Relaxed crystal structures

Co2B2O5 (P-1), relaxed in r2SCAN+U+rVV10:
{"group": "P-1", "cell": {"a": 3.154, "b": 6.152, "c": 9.232, "alpha": 104.26, "beta": 90.29, "gamma": 92.29}, "sites": [["Co", "2i", 0.227, 0.2171, 0.359], ["Co", "2i", 0.2636, 0.6277, 0.8997], ["B", "2i", 0.1679, 0.1176, 0.8295], ["B", "2i", 0.1988, 0.6823, 0.3541], ["O", "2i", 0.0561, 0.862, 0.3001], ["O", "2i", 0.2416, 0.4785, 0.2556], ["O", "2i", 0.238, 0.3013, 0.9451], ["O", "2i", 0.2734, 0.7204, 0.5019], ["O", "2i", 0.2881, 0.9059, 0.8177]]}

KCoAsO4 (R-3), relaxed in r2SCAN+U+rVV10:
{"group": "R-3", "cell": {"a": 5.024, "c": 28.553}, "sites": [["K", "6c", 0, 0, 0.2888], ["Co", "6c", 0, 0, 0.1644], ["As", "6c", 0, 0, 0.5614], ["O", "6c", 0, 0, 0.6199], ["O", "18f", 0.3266, 0.0075, 0.5424]]}

KCoVO4 (R-3), relaxed in r2SCAN+U+rVV10:
{"group": "R-3", "cell": {"a": 5.059, "c": 28.495}, "sites": [["K", "6c", 0, 0, 0.287], ["Co", "6c", 0, 0, 0.1642], ["V", "6c", 0, 0, 0.5611], ["O", "6c", 0, 0, 0.6201], ["O", "18f", 0.3288, 0.008, 0.5418]]}

CoGa2O4 (Imma), relaxed in r2SCAN+U+rVV10:
{"group": "Imma", "cell": {"a": 5.921, "b": 5.779, "c": 8.338}, "sites": [["Co", "4a", 0, 0, 0], ["Ga", "4d", 0.25, 0.25, 0.75], ["Ga", "4e", 0, 0.25, 0.3843], ["O", "8h", 0, -0.015, 0.252], ["O", "8i", 0.2457, 0.25, -0.0149]]}
